Relaxed point defects in CsGaSb4 (Pnma)

Each is one defect in a periodic cell, named by the atoms that it adds and removes. Nearby atoms may have rearranged, and its site needn't be the most stable one. Unless it was free, the lattice is the bulk crystal's, which may come from another functional.

One Ga vacancy (Cs12Ga11Sb48, charge +1), relaxed in r2SCAN:
71
Lattice="10.9606 0 0 0 12.7762 0 0 0 18.7039" pbc="T T T"
Sb 10.604 9.356 0.83
Sb 10.63 5.125 0.98
Sb 0.383 0.533 1.142
Cs 7.569 11.729 1.248
Cs 7.5 3.057 1.28
Cs 7.365 7.404 1.266
Sb 3.079 11.84 1.817
Sb 3.382 7.351 2.089
Ga 1.802 9.525 2.391
Ga 1.724 5.311 2.682
Sb 2.798 2.836 2.81
Sb 6.091 9.781 4.236
Sb 6.188 1.114 4.329
Sb 6.27 5.364 4.299
Sb 10.18 12 4.448
Sb 9.847 7.742 4.533
Sb 9.83 3.463 4.595
Sb 4.111 11.911 4.553
Sb 4.387 7.521 4.735
Sb 1.021 1.567 4.882
Sb 0.941 9.717 4.924
Sb 4.471 3.286 5.08
Sb 0.688 5.595 5.098
Ga 7.234 9.783 6.7
Ga 7.278 1.097 6.779
Ga 7.256 5.434 6.788
Sb 8.746 7.638 7.14
Sb 8.965 11.841 7.07
Sb 8.783 3.275 7.219
Cs 1.881 7.591 8.137
Cs 1.9 11.836 8.05
Cs 1.864 3.306 8.231
Sb 5.151 1.099 8.426
Sb 5.11 5.422 8.401
Sb 5.15 9.712 8.405
Sb 5.812 3.267 10.191
Sb 5.832 7.544 10.193
Sb 5.834 11.771 10.266
Cs 9.051 1.116 10.623
Cs 9.049 5.362 10.609
Cs 9.083 9.642 10.574
Sb 2.093 1.048 11.474
Sb 2.093 5.329 11.477
Sb 2.101 9.572 11.479
Ga 3.671 3.193 11.813
Ga 3.699 7.451 11.834
Ga 3.674 11.7 11.848
Sb 10.095 7.399 13.716
Sb 10.114 11.682 13.717
Sb 10.169 3.143 13.819
Sb 6.531 0.984 13.948
Sb 6.612 5.197 13.981
Sb 6.577 9.49 13.956
Sb 1.088 0.986 14.138
Sb 1.08 5.302 14.142
Sb 1.031 9.522 14.12
Sb 4.644 3.146 14.296
Sb 4.701 7.354 14.314
Sb 4.653 11.625 14.332
Ga 9.155 7.342 16.217
Ga 9.107 11.64 16.19
Ga 9.222 3.053 16.319
Sb 7.559 0.989 16.612
Sb 7.589 9.487 16.626
Sb 7.614 5.204 16.664
Cs 3.644 0.989 17.321
Cs 3.621 9.402 17.374
Cs 3.605 5.161 17.455
Sb 0.361 11.435 17.699
Sb 0.355 7.199 17.799
Sb 0.437 2.909 18.002

One Ga vacancy (Cs12Ga11Sb48, charge -1), relaxed in r2SCAN:
71
Lattice="10.9606 0 0 0 12.7762 0 0 0 18.7039" pbc="T T T"
Sb 10.623 5.341 0.819
Sb 10.645 9.581 0.809
Cs 7.547 3.115 1.221
Cs 7.418 7.463 1.224
Cs 7.615 11.824 1.222
Sb 1.282 1.05 2.11
Sb 3.343 3.161 2.075
Sb 3.395 7.437 2.057
Sb 3.363 11.729 2.09
Ga 1.778 5.325 2.446
Ga 1.796 9.562 2.443
Sb 6.31 1.057 4.337
Sb 6.303 5.279 4.294
Sb 6.312 9.606 4.302
Sb 9.939 3.21 4.627
Sb 9.95 7.46 4.576
Sb 9.948 11.706 4.629
Sb 4.388 3.178 4.74
Sb 4.439 7.456 4.705
Sb 4.398 11.734 4.752
Sb 0.888 1.056 5.013
Sb 0.894 5.323 4.975
Sb 0.901 9.565 4.969
Ga 7.293 1.061 6.822
Ga 7.283 5.32 6.792
Ga 7.295 9.586 6.799
Sb 8.857 7.451 7.212
Sb 8.85 3.196 7.257
Sb 8.865 11.711 7.258
Cs 1.889 3.207 8.092
Cs 1.893 7.45 8.069
Cs 1.893 11.688 8.089
Sb 5.125 1.066 8.403
Sb 5.128 5.335 8.395
Sb 5.135 9.578 8.396
Sb 5.761 3.201 10.217
Sb 5.778 7.451 10.227
Sb 5.76 11.708 10.222
Cs 8.997 1.072 10.646
Cs 9.012 5.321 10.625
Cs 9.002 9.599 10.62
Sb 2.027 1.065 11.417
Sb 2.038 5.339 11.416
Sb 2.032 9.565 11.412
Ga 3.596 3.201 11.811
Ga 3.626 7.455 11.843
Ga 3.592 11.703 11.811
Sb 10.053 3.197 13.727
Sb 10.017 7.466 13.679
Sb 10.059 11.724 13.713
Sb 6.463 1.053 13.897
Sb 6.509 5.304 13.946
Sb 6.504 9.585 13.955
Sb 1.007 1.058 14.083
Sb 0.972 5.332 14.066
Sb 0.98 9.566 14.069
Sb 4.575 3.208 14.289
Sb 4.608 7.456 14.339
Sb 4.565 11.708 14.294
Ga 9.095 7.457 16.194
Ga 9.192 3.186 16.268
Ga 9.2 11.729 16.254
Sb 7.545 1.066 16.524
Sb 7.549 5.302 16.602
Sb 7.558 9.616 16.608
Cs 3.56 1.074 17.327
Cs 3.374 5.228 17.378
Cs 3.428 9.646 17.392
Sb 0.332 7.452 17.713
Sb 0.243 11.896 18.007
Sb 0.142 2.939 18.121

One Ga vacancy (Cs12Ga11Sb48, charge -3), relaxed in r2SCAN:
71
Lattice="10.9606 0 0 0 12.7762 0 0 0 18.7039" pbc="T T T"
Sb 10.742 5.304 0.881
Sb 10.734 9.586 0.871
Sb 0.141 1.05 0.969
Cs 7.51 7.446 1.304
Cs 7.621 3.117 1.362
Cs 7.622 11.791 1.35
Sb 3.483 7.451 2.16
Sb 3.293 2.986 2.359
Sb 3.26 11.891 2.385
Ga 1.939 5.267 2.544
Ga 1.908 9.595 2.559
Sb 1.405 1.009 4.028
Sb 6.465 1.082 4.433
Sb 6.542 5.338 4.376
Sb 6.582 9.607 4.367
Sb 10.032 11.832 4.636
Sb 10.044 3.089 4.665
Sb 9.875 7.41 4.664
Sb 4.595 3.254 4.85
Sb 4.646 7.493 4.772
Sb 4.635 11.687 4.866
Sb 0.838 5.314 4.969
Sb 0.771 9.566 4.962
Ga 7.421 1.077 6.923
Ga 7.365 5.327 6.916
Ga 7.399 9.612 6.909
Sb 8.962 3.224 7.322
Sb 8.98 11.722 7.331
Sb 8.933 7.455 7.354
Cs 1.901 3.07 7.811
Cs 1.912 11.819 7.795
Cs 1.919 7.459 7.973
Sb 5.175 1.075 8.43
Sb 5.106 5.319 8.421
Sb 5.122 9.604 8.401
Sb 5.721 7.463 10.248
Sb 5.741 3.207 10.276
Sb 5.745 11.706 10.266
Cs 8.958 1.082 10.602
Cs 8.944 5.332 10.621
Cs 8.956 9.587 10.608
Sb 1.99 1.058 11.399
Sb 1.967 5.308 11.375
Sb 1.972 9.592 11.371
Ga 3.548 3.197 11.821
Ga 3.531 7.451 11.807
Ga 3.557 11.703 11.818
Sb 9.981 3.2 13.677
Sb 9.991 7.449 13.707
Sb 9.958 11.718 13.673
Sb 6.377 1.056 13.969
Sb 6.339 5.326 13.988
Sb 6.362 9.547 13.991
Sb 0.922 9.587 14.046
Sb 0.919 1.048 14.051
Sb 0.945 5.304 14.06
Sb 4.452 3.187 14.357
Sb 4.414 7.456 14.354
Sb 4.469 11.713 14.35
Ga 9.061 3.213 16.198
Ga 9.077 7.448 16.224
Ga 9.054 11.694 16.199
Sb 7.49 1.068 16.598
Sb 7.467 5.329 16.613
Sb 7.474 9.572 16.617
Cs 3.48 1.051 17.606
Cs 3.539 5.27 17.604
Cs 3.529 9.625 17.589
Sb 0.293 3.204 17.697
Sb 0.339 7.44 17.746
Sb 0.294 11.677 17.685

One Ga vacancy (Cs12Ga11Sb48, charge -2, atomic moments summing to 0.3 μB), loosely relaxed in r2SCAN:
71
Lattice="10.9606 0 0 0 12.7762 0 0 0 18.7039" pbc="T T T"
Sb 10.611 5.354 0.814
Sb 10.651 9.592 0.789
Cs 7.63 11.82 1.25
Cs 7.54 3.109 1.259
Cs 7.429 7.453 1.258
Sb 3.342 3.167 2.092
Sb 3.392 7.442 2.059
Sb 3.375 11.732 2.111
Sb 1.309 1.052 2.156
Ga 1.795 9.567 2.45
Ga 1.77 5.328 2.452
Sb 6.339 1.043 4.337
Sb 6.302 5.263 4.296
Sb 6.355 9.601 4.291
Sb 9.919 3.214 4.61
Sb 9.914 7.469 4.569
Sb 9.929 11.726 4.621
Sb 4.424 7.473 4.714
Sb 4.353 3.171 4.767
Sb 4.386 11.736 4.773
Sb 0.923 1.051 5.039
Sb 0.908 5.32 4.978
Sb 0.911 9.557 4.972
Ga 7.303 1.057 6.819
Ga 7.287 5.307 6.785
Ga 7.312 9.575 6.788
Sb 8.863 7.436 7.219
Sb 8.865 3.19 7.254
Sb 8.876 11.707 7.262
Cs 1.901 7.45 8.035
Cs 1.889 3.209 8.067
Cs 1.901 11.686 8.062
Sb 5.122 1.072 8.399
Sb 5.123 5.335 8.389
Sb 5.144 9.575 8.387
Sb 5.761 3.208 10.219
Sb 5.78 7.453 10.23
Sb 5.753 11.709 10.217
Cs 8.988 1.075 10.625
Cs 9.009 5.321 10.606
Cs 8.996 9.595 10.599
Sb 2.023 1.068 11.409
Sb 2.039 5.342 11.409
Sb 2.028 9.565 11.408
Ga 3.597 3.203 11.809
Ga 3.63 7.458 11.842
Ga 3.589 11.705 11.806
Sb 10.049 3.199 13.722
Sb 10.013 7.467 13.674
Sb 10.047 11.728 13.695
Sb 6.457 1.053 13.894
Sb 6.51 5.305 13.945
Sb 6.501 9.586 13.957
Sb 1.001 1.056 14.075
Sb 0.971 5.333 14.058
Sb 0.971 9.573 14.064
Sb 4.573 3.214 14.289
Sb 4.606 7.457 14.341
Sb 4.558 11.708 14.293
Ga 9.097 7.457 16.194
Ga 9.201 11.729 16.245
Ga 9.199 3.192 16.271
Sb 7.547 1.069 16.517
Sb 7.55 5.303 16.607
Sb 7.561 9.617 16.613
Cs 3.551 1.081 17.344
Cs 3.352 5.217 17.394
Cs 3.43 9.649 17.405
Sb 0.34 7.452 17.703
Sb 0.256 11.896 17.973
Sb 0.112 2.916 18.157

One Sb vacancy (Cs12Ga12Sb47, charge +1), relaxed in r2SCAN:
71
Lattice="10.9606 0 0 0 12.7762 0 0 0 18.7039" pbc="T T T"
Sb 10.587 1.019 0.837
Sb 10.612 9.529 0.917
Sb 10.905 5.17 1.05
Cs 7.485 3.257 1.279
Cs 7.486 7.377 1.308
Cs 7.383 11.737 1.283
Sb 3.493 7.442 2.102
Sb 3.415 11.644 2.057
Ga 1.794 9.5 2.498
Ga 1.587 0.652 2.567
Ga 2.141 5.197 2.713
Sb 6.02 1.289 4.205
Sb 6.157 5.32 4.328
Sb 6.369 9.654 4.324
Sb 3.95 3.473 4.4
Sb 9.957 7.496 4.543
Sb 9.99 11.769 4.535
Sb 9.993 3.247 4.585
Sb 4.413 11.762 4.714
Sb 4.457 7.582 4.761
Sb 0.889 9.602 5.014
Sb 0.937 1.121 5.069
Sb 0.899 5.368 5.1
Ga 7.16 1.191 6.684
Ga 7.228 5.322 6.782
Ga 7.311 9.639 6.805
Sb 8.788 11.853 7.122
Sb 8.822 3.218 7.182
Sb 8.816 7.466 7.156
Cs 1.883 11.704 8.148
Cs 1.874 3.222 8.183
Cs 1.904 7.489 8.171
Sb 5.097 1.095 8.411
Sb 5.124 5.339 8.444
Sb 5.162 9.613 8.419
Sb 5.814 3.198 10.238
Sb 5.823 7.475 10.238
Sb 5.821 11.747 10.223
Cs 9.063 1.087 10.601
Cs 9.053 5.343 10.61
Cs 9.064 9.598 10.568
Sb 2.092 1.059 11.49
Sb 2.089 5.322 11.495
Sb 2.089 9.58 11.494
Ga 3.667 3.192 11.855
Ga 3.671 7.453 11.851
Ga 3.678 11.709 11.851
Sb 10.108 3.193 13.732
Sb 10.083 11.701 13.715
Sb 10.119 7.434 13.76
Sb 6.55 1.049 13.964
Sb 6.538 5.29 13.964
Sb 6.564 9.533 13.983
Sb 1.026 1.035 14.13
Sb 1.058 5.295 14.147
Sb 1.031 9.574 14.139
Sb 4.632 3.178 14.342
Sb 4.642 7.432 14.337
Sb 4.666 11.693 14.335
Ga 9.144 3.183 16.222
Ga 9.134 11.688 16.21
Ga 9.174 7.402 16.261
Sb 7.574 1.051 16.63
Sb 7.568 5.303 16.625
Sb 7.596 9.544 16.651
Cs 3.593 1.032 17.403
Cs 3.598 9.536 17.392
Cs 3.619 5.282 17.463
Sb 0.394 3.146 17.775
Sb 0.352 11.64 17.789
Sb 0.382 7.357 17.885

One Sb vacancy (Cs12Ga12Sb47, charge -1), relaxed in r2SCAN:
71
Lattice="10.9606 0 0 0 12.7762 0 0 0 18.7039" pbc="T T T"
Sb 10.613 9.5 0.8
Sb 10.668 5.283 0.941
Cs 7.552 11.755 1.219
Cs 7.519 3.108 1.294
Cs 7.411 7.433 1.275
Sb 3.17 11.92 1.931
Ga 1.553 1.404 2.112
Sb 3.451 3.326 2.1
Sb 3.383 7.575 2.095
Ga 1.757 9.683 2.43
Ga 1.847 5.434 2.519
Sb 6.312 1.101 4.326
Sb 6.335 5.376 4.347
Sb 6.235 9.707 4.289
Sb 9.815 3.369 4.6
Sb 9.938 7.533 4.587
Sb 9.844 11.752 4.554
Sb 4.285 11.863 4.605
Sb 0.724 1.187 4.673
Sb 4.422 7.538 4.74
Sb 4.447 3.258 4.76
Sb 0.858 9.67 4.949
Sb 0.86 5.388 5.012
Ga 7.276 1.104 6.826
Ga 7.286 5.389 6.845
Ga 7.252 9.673 6.782
Sb 8.832 7.544 7.223
Sb 8.864 11.772 7.236
Sb 8.837 3.245 7.27
Cs 1.886 3.161 8
Cs 1.896 11.765 7.985
Cs 1.879 7.486 8.077
Sb 5.135 1.07 8.438
Sb 5.123 5.346 8.428
Sb 5.135 9.6 8.433
Sb 5.808 3.206 10.229
Sb 5.823 7.457 10.237
Sb 5.825 11.713 10.243
Cs 9.069 9.581 10.627
Cs 9.053 1.102 10.719
Cs 9.061 5.276 10.705
Sb 2.102 1.031 11.433
Sb 2.083 5.288 11.437
Sb 2.115 9.521 11.44
Ga 3.663 3.174 11.839
Ga 3.666 11.668 11.836
Ga 3.692 7.395 11.873
Sb 10.097 7.388 13.709
Sb 10.128 11.671 13.724
Sb 6.52 1.014 13.945
Sb 6.571 9.51 13.949
Sb 10.211 3.11 13.986
Sb 6.611 5.204 14.035
Sb 1.143 0.936 14.118
Sb 1.104 5.308 14.125
Sb 1.036 9.514 14.089
Sb 4.622 3.16 14.331
Sb 4.642 11.65 14.321
Sb 4.699 7.379 14.371
Ga 9.175 7.354 16.222
Ga 9.254 11.602 16.257
Ga 9.306 2.973 16.525
Sb 7.583 0.927 16.583
Sb 7.61 9.502 16.603
Sb 7.68 5.181 16.704
Cs 3.618 1.034 17.345
Cs 3.507 5.22 17.438
Cs 3.447 9.604 17.389
Sb 0.39 7.329 17.756
Sb 0.263 11.781 17.994
Sb 0.349 2.734 18.503

One Sb vacancy (Cs12Ga12Sb47, charge -3), relaxed in r2SCAN:
71
Lattice="10.9606 0 0 0 12.7762 0 0 0 18.7039" pbc="T T T"
Sb 10.622 1.053 0.899
Sb 10.63 5.327 0.897
Sb 10.622 9.579 0.941
Cs 7.374 3.191 1.382
Cs 7.385 11.711 1.464
Cs 7.309 7.197 1.712
Sb 3.507 3.185 1.917
Sb 3.443 7.433 2.115
Sb 3.469 11.746 2.092
Ga 1.933 1.155 2.395
Ga 1.942 5.222 2.391
Ga 1.91 9.588 2.481
Sb 6.401 1.282 4.415
Sb 6.234 9.574 4.419
Sb 10.082 7.465 4.548
Sb 10.014 3.195 4.59
Sb 10.009 11.729 4.585
Sb 5.544 4.409 4.704
Sb 4.427 7.33 4.796
Sb 4.522 11.883 4.754
Sb 0.978 1.074 4.903
Sb 1.003 5.308 4.899
Sb 1.007 9.594 4.988
Ga 7.303 5.134 6.6
Ga 7.482 1.033 6.807
Ga 7.36 9.521 6.824
Sb 8.854 7.312 7.114
Sb 9.05 3.168 7.27
Sb 8.989 11.623 7.251
Cs 2.182 3.236 7.874
Cs 1.947 7.438 8.004
Cs 2.035 11.736 8.005
Sb 5.293 1.053 8.41
Sb 5.296 5.408 8.439
Sb 5.233 9.548 8.515
Sb 5.774 3.214 10.248
Sb 5.797 11.719 10.317
Sb 5.819 7.492 10.432
Cs 9.004 1.069 10.541
Cs 8.989 5.32 10.526
Cs 9.026 9.555 10.531
Sb 2.019 1.079 11.419
Sb 2.024 5.34 11.429
Sb 2.019 9.596 11.435
Ga 3.605 3.205 11.817
Ga 3.596 7.474 11.887
Ga 3.599 11.726 11.855
Sb 9.953 3.203 13.696
Sb 9.973 7.46 13.689
Sb 9.953 11.709 13.686
Sb 6.438 1.051 13.985
Sb 6.433 5.346 13.994
Sb 6.432 9.571 14.002
Sb 0.906 1.056 14.054
Sb 0.92 5.308 14.066
Sb 0.918 9.58 14.071
Sb 4.534 3.211 14.331
Sb 4.512 7.474 14.406
Sb 4.521 11.717 14.369
Ga 9.067 3.198 16.236
Ga 9.063 7.46 16.221
Ga 9.047 11.71 16.219
Sb 7.485 1.069 16.645
Sb 7.497 5.333 16.653
Sb 7.49 9.576 16.665
Cs 3.49 1.075 17.433
Cs 3.495 5.331 17.459
Cs 3.533 9.591 17.529
Sb 0.289 3.188 17.783
Sb 0.274 7.466 17.788
Sb 0.262 11.694 17.781

One Sb vacancy (Cs12Ga12Sb47, charge -2, atomic moments summing to 0.4 μB), relaxed in r2SCAN:
71
Lattice="10.9606 0 0 0 12.7762 0 0 0 18.7039" pbc="T T T"
Sb 10.713 1.125 0.929
Sb 10.687 5.343 0.909
Sb 10.622 9.625 0.91
Cs 7.445 11.779 1.418
Cs 7.452 3.276 1.471
Cs 7.365 7.314 1.53
Sb 3.618 3.28 2.077
Sb 3.462 7.478 2.093
Sb 3.458 11.754 2.1
Ga 1.957 5.3 2.436
Ga 2.003 1.194 2.468
Ga 1.882 9.6 2.461
Sb 6.398 1.217 4.413
Sb 6.217 9.572 4.377
Sb 10.037 7.462 4.492
Sb 10.027 3.203 4.596
Sb 10.028 11.727 4.567
Sb 4.37 7.445 4.783
Sb 4.487 11.842 4.758
Sb 0.978 1.082 4.943
Sb 5.194 3.895 4.858
Sb 0.97 5.339 4.926
Sb 0.998 9.567 4.985
Ga 7.176 5.031 6.524
Ga 7.442 0.985 6.827
Ga 7.319 9.507 6.782
Sb 8.725 7.24 7.014
Sb 8.986 3.136 7.246
Sb 8.969 11.589 7.222
Cs 2.055 3.203 7.979
Cs 1.991 11.718 8.034
Cs 1.875 7.444 8.052
Sb 5.237 1.051 8.401
Sb 5.194 5.349 8.387
Sb 5.195 9.559 8.467
Sb 5.783 3.21 10.222
Sb 5.81 7.458 10.328
Sb 5.807 11.709 10.286
Cs 9.006 5.326 10.506
Cs 9.029 9.531 10.53
Cs 9.014 1.048 10.554
Sb 2.033 1.066 11.445
Sb 2.036 5.332 11.449
Sb 2.036 9.587 11.465
Ga 3.618 3.195 11.81
Ga 3.623 11.716 11.847
Ga 3.623 7.462 11.855
Sb 9.989 3.203 13.694
Sb 10 7.456 13.709
Sb 9.992 11.717 13.708
Sb 6.464 1.069 13.983
Sb 6.459 5.338 13.987
Sb 6.46 9.591 14.014
Sb 0.941 1.063 14.084
Sb 0.946 5.311 14.089
Sb 0.942 9.577 14.102
Sb 4.553 3.213 14.324
Sb 4.548 7.473 14.372
Sb 4.552 11.737 14.36
Ga 9.081 3.209 16.225
Ga 9.085 7.465 16.238
Ga 9.083 11.734 16.24
Sb 7.505 1.086 16.644
Sb 7.509 5.336 16.643
Sb 7.52 9.595 16.675
Cs 3.55 1.138 17.487
Cs 3.532 5.344 17.475
Cs 3.548 9.615 17.485
Sb 0.315 3.227 17.756
Sb 0.311 7.488 17.788
Sb 0.312 11.754 17.789

One interstitial Cs atom (Cs13Ga12Sb48, charge +1), relaxed in r2SCAN:
73
Lattice="10.9606 0 0 0 12.7762 0 0 0 18.7039" pbc="T T T"
Sb 10.702 9.559 0.946
Sb 10.696 1.084 0.956
Sb 10.538 5.327 1.217
Cs 7.387 3.159 1.318
Cs 7.388 7.479 1.314
Cs 7.84 11.693 1.853
Sb 3.461 3.211 2.134
Sb 3.46 7.431 2.126
Sb 3.465 11.712 2.161
Ga 1.911 1.075 2.529
Ga 1.913 9.569 2.525
Ga 1.882 5.322 2.597
Sb 6.409 5.315 4.405
Sb 6.352 1.091 4.464
Sb 6.362 9.542 4.467
Sb 10.056 7.478 4.642
Sb 10.07 3.202 4.65
Sb 4.469 3.238 4.804
Sb 4.471 7.424 4.795
Sb 4.479 11.715 4.825
Sb 10.169 11.723 4.757
Sb 1.06 1.104 5.056
Sb 0.98 5.332 5.106
Sb 1.056 9.536 5.051
Ga 7.406 1.065 6.911
Ga 7.409 5.323 6.88
Ga 7.406 9.581 6.917
Sb 8.98 3.193 7.28
Sb 8.979 7.455 7.277
Sb 8.973 11.714 7.332
Cs 2.034 3.195 8.136
Cs 2.036 7.457 8.139
Cs 2.014 11.705 8.104
Sb 5.278 1.053 8.533
Sb 5.279 5.326 8.509
Sb 5.281 9.599 8.541
Sb 5.941 3.194 10.319
Sb 5.939 7.45 10.326
Sb 5.945 11.715 10.364
Cs 9.161 1.094 10.649
Cs 9.173 5.323 10.595
Cs 9.168 9.564 10.645
Sb 2.17 1.065 11.425
Sb 2.207 5.323 11.429
Sb 2.174 9.581 11.432
Ga 3.75 3.184 11.845
Ga 3.751 7.46 11.857
Ga 3.727 11.712 11.85
Sb 10.24 3.264 13.716
Sb 10.246 7.386 13.708
Sb 10.142 11.715 13.689
Sb 6.551 5.305 13.917
Sb 1.092 1.044 14.049
Sb 6.527 1.046 13.997
Sb 6.523 9.58 13.989
Sb 1.242 5.311 14.09
Sb 1.092 9.583 14.056
Sb 4.649 3.215 14.353
Sb 4.659 7.432 14.361
Sb 4.581 11.719 14.386
Ga 9.264 3.325 16.176
Ga 9.26 7.327 16.165
Ga 9.234 11.716 16.191
Sb 7.792 1.178 16.572
Sb 7.575 5.325 16.571
Sb 7.792 9.472 16.562
Cs 3.158 1.423 17.304
Cs 3.149 9.225 17.307
Cs 3.675 5.329 17.484
Sb 0.381 11.713 17.842
Cs 5.561 11.71 17.835
Sb 0.265 3.361 17.979
Sb 0.266 7.279 17.967

One interstitial Ga atom (Cs12Ga13Sb48, charge +1), relaxed in r2SCAN:
73
Lattice="10.9606 0 0 0 12.7762 0 0 0 18.7039" pbc="T T T"
Sb 10.684 1.134 0.701
Sb 10.691 9.523 0.688
Sb 10.682 5.328 0.802
Cs 7.432 3.199 1.242
Cs 7.436 7.449 1.243
Cs 7.508 11.717 1.252
Sb 3.486 3.259 2.126
Sb 3.494 7.371 2.12
Sb 3.395 11.708 2.117
Ga 1.852 1.207 2.436
Ga 1.864 9.42 2.425
Ga 1.814 5.317 2.472
Ga 0.393 11.694 2.495
Sb 6.361 1.033 4.361
Sb 6.404 5.312 4.365
Sb 6.368 9.604 4.361
Sb 9.842 3.218 4.568
Sb 9.843 7.443 4.576
Sb 4.5 3.208 4.795
Sb 4.507 7.453 4.787
Sb 4.438 11.719 4.786
Sb 9.743 11.718 4.82
Sb 0.783 1.075 4.948
Sb 0.809 5.315 4.944
Sb 0.792 9.554 4.937
Ga 7.26 1.068 6.892
Ga 7.307 5.326 6.88
Ga 7.26 9.578 6.897
Sb 8.874 3.18 7.244
Sb 8.872 7.466 7.253
Sb 8.777 11.711 7.477
Cs 1.878 3.204 8.076
Cs 1.866 7.443 8.075
Cs 1.835 11.706 8.08
Sb 5.079 1.073 8.441
Sb 5.117 5.328 8.422
Sb 5.074 9.575 8.439
Sb 5.735 11.71 10.245
Sb 5.734 3.198 10.252
Sb 5.739 7.45 10.252
Cs 8.986 5.322 10.583
Cs 8.973 1.096 10.662
Cs 8.977 9.557 10.666
Sb 2.016 1.063 11.438
Sb 2.014 5.329 11.429
Sb 2.021 9.586 11.438
Ga 3.575 3.199 11.842
Ga 3.581 7.454 11.843
Ga 3.586 11.715 11.854
Sb 10.01 3.207 13.648
Sb 10.011 7.443 13.645
Sb 10.013 11.712 13.651
Sb 6.459 1.066 13.943
Sb 6.449 5.319 13.93
Sb 6.458 9.577 13.943
Sb 0.94 1.057 14.075
Sb 0.951 5.31 14.069
Sb 0.942 9.562 14.074
Sb 4.549 3.204 14.326
Sb 4.552 7.464 14.327
Sb 4.563 11.724 14.339
Ga 9.08 3.207 16.139
Ga 9.079 7.444 16.136
Ga 9.063 11.717 16.134
Sb 7.523 1.075 16.594
Sb 7.518 5.325 16.576
Sb 7.526 9.58 16.592
Cs 3.574 1.089 17.408
Cs 3.634 5.326 17.395
Cs 3.568 9.577 17.402
Sb 0.373 3.291 17.6
Sb 0.372 7.357 17.589
Sb 0.355 11.719 17.603

One interstitial Ga atom (Cs12Ga13Sb48, charge +3), loosely relaxed in r2SCAN:
73
Lattice="10.9606 0 0 0 12.7762 0 0 0 18.7039" pbc="T T T"
Sb 10.772 1.145 0.693
Sb 10.752 9.524 0.706
Sb 10.669 5.325 0.753
Cs 7.999 11.758 0.766
Cs 7.432 3.137 1.223
Cs 7.433 7.535 1.279
Sb 3.442 3.228 2.08
Sb 3.432 7.376 2.07
Ga 1.773 5.298 2.441
Ga 1.732 1.285 2.495
Ga 1.723 9.323 2.491
Sb 2.955 11.688 2.566
Ga 5.587 11.582 2.788
Sb 6.395 5.283 4.342
Sb 9.918 11.682 4.549
Sb 6.135 0.903 4.561
Sb 9.818 3.201 4.584
Sb 9.837 7.432 4.596
Sb 4.415 3.234 4.736
Sb 4.382 7.328 4.731
Sb 6.085 9.636 4.664
Sb 0.795 5.297 4.935
Sb 0.782 1.091 4.98
Sb 0.812 9.501 4.989
Sb 4.087 11.724 5.271
Ga 7.253 5.292 6.86
Ga 7.358 1.009 6.976
Ga 7.365 9.571 7.049
Sb 8.957 11.685 7.24
Sb 8.848 3.193 7.252
Sb 8.858 7.392 7.259
Cs 1.867 3.183 8.144
Cs 1.866 7.436 8.147
Cs 1.759 11.69 8.334
Sb 5.104 5.329 8.436
Sb 5.125 1.023 8.47
Sb 5.137 9.576 8.543
Sb 5.773 3.19 10.22
Sb 5.802 7.408 10.287
Sb 5.8 11.717 10.317
Cs 9.056 1.081 10.641
Cs 9.04 5.306 10.62
Cs 9.059 9.569 10.654
Sb 2.098 5.332 11.446
Sb 2.091 1.079 11.493
Sb 2.1 9.571 11.493
Ga 3.644 3.213 11.862
Ga 3.657 7.45 11.885
Ga 3.621 11.719 11.914
Sb 10.123 3.219 13.638
Sb 10.127 7.454 13.638
Sb 10.149 11.721 13.651
Sb 6.544 1.068 13.866
Sb 6.543 9.578 13.879
Sb 6.556 5.339 13.955
Sb 1.037 1.078 14.131
Sb 1.053 5.322 14.085
Sb 1.044 9.564 14.13
Sb 4.666 3.21 14.309
Sb 4.653 7.475 14.346
Sb 4.674 11.724 14.348
Ga 9.184 3.245 16.116
Ga 9.196 7.446 16.119
Ga 9.189 11.725 16.106
Sb 7.633 1.113 16.486
Sb 7.631 9.565 16.504
Sb 7.625 5.35 16.601
Cs 3.686 1.083 17.409
Cs 3.711 5.326 17.362
Cs 3.688 9.599 17.434
Sb 0.458 3.262 17.61
Sb 0.46 7.405 17.631
Sb 0.483 11.715 17.644
